Relaxed crystal structures

K6MnSe4 (P63mc), relaxed in r2SCAN+rVV10:
{"group": "P6_3mc", "cell": {"a": 10.208, "c": 7.836}, "sites": [["K", "6c", 0.1469, 0.8531, 0], ["K", "6c", 0.4732, 0.5268, 0.3188], ["Mn", "2b", "1/3", "2/3", 0.7019], ["Se", "2b", "1/3", "2/3", 0.0303], ["Se", "6c", 0.1949, 0.8051, 0.6012]]}

K6CoSe4 (P63mc), relaxed in r2SCAN+rVV10:
{"group": "P6_3mc", "cell": {"a": 10.101, "c": 7.809}, "sites": [["K", "6c", 0.147, 0.853, 0], ["K", "6c", 0.4735, 0.5265, 0.3181], ["Co", "2b", "1/3", "2/3", 0.703], ["Se", "2b", "1/3", "2/3", 0.0209], ["Se", "6c", 0.198, 0.802, 0.6036]]}

K7NaSe3 (P63mc), relaxed in r2SCAN+rVV10:
{"group": "P6_3mc", "cell": {"a": 11.184, "c": 7.268}, "sites": [["K", "6c", 0.1355, 0.8645, 0], ["K", "6c", 0.5013, 0.4987, 0.281], ["Na", "2b", "1/3", "2/3", 0.7549], ["K", "2b", "1/3", "2/3", 0.3228], ["Se", "6c", 0.191, 0.809, 0.5487]]}

K6NaAuSe3 (P63mc), relaxed in r2SCAN+rVV10:
{"group": "P6_3mc", "cell": {"a": 10.885, "c": 6.827}, "sites": [["K", "6c", 0.142, 0.858, 0], ["K", "6c", 0.4933, 0.5067, 0.2543], ["Na", "2b", "1/3", "2/3", 0.5489], ["Au", "2b", "1/3", "2/3", 0.002], ["Se", "6c", 0.1867, 0.8133, 0.5076]]}

K6AuTlSe3 (P63mc), relaxed in r2SCAN+rVV10:
{"group": "P6_3mc", "cell": {"a": 11.038, "c": 6.973}, "sites": [["K", "6c", 0.1415, 0.8585, 0], ["K", "6c", 0.5131, 0.4869, 0.2255], ["Tl", "2b", "1/3", "2/3", 0.3733], ["Au", "2b", "1/3", "2/3", -0.0484], ["Se", "6c", 0.182, 0.818, 0.4943]]}

K6HgTeSe3 (P63mc), relaxed in r2SCAN+rVV10:
{"group": "P6_3mc", "cell": {"a": 10.446, "c": 7.992}, "sites": [["K", "6c", 0.1434, 0.8566, 0], ["K", "6c", 0.4794, 0.5206, 0.3414], ["Hg", "2b", "1/3", "2/3", 0.6931], ["Te", "2b", "1/3", "2/3", 0.0576], ["Se", "6c", 0.189, 0.811, 0.6035]]}

K6CaTeSe3 (P63mc), relaxed in r2SCAN+rVV10:
{"group": "P6_3mc", "cell": {"a": 10.626, "c": 8.123}, "sites": [["K", "6c", 0.141, 0.859, 0], ["K", "6c", 0.477, 0.523, 0.3399], ["Ca", "2b", "1/3", "2/3", 0.6905], ["Te", "2b", "1/3", "2/3", 0.0639], ["Se", "6c", 0.1866, 0.8134, 0.6044]]}
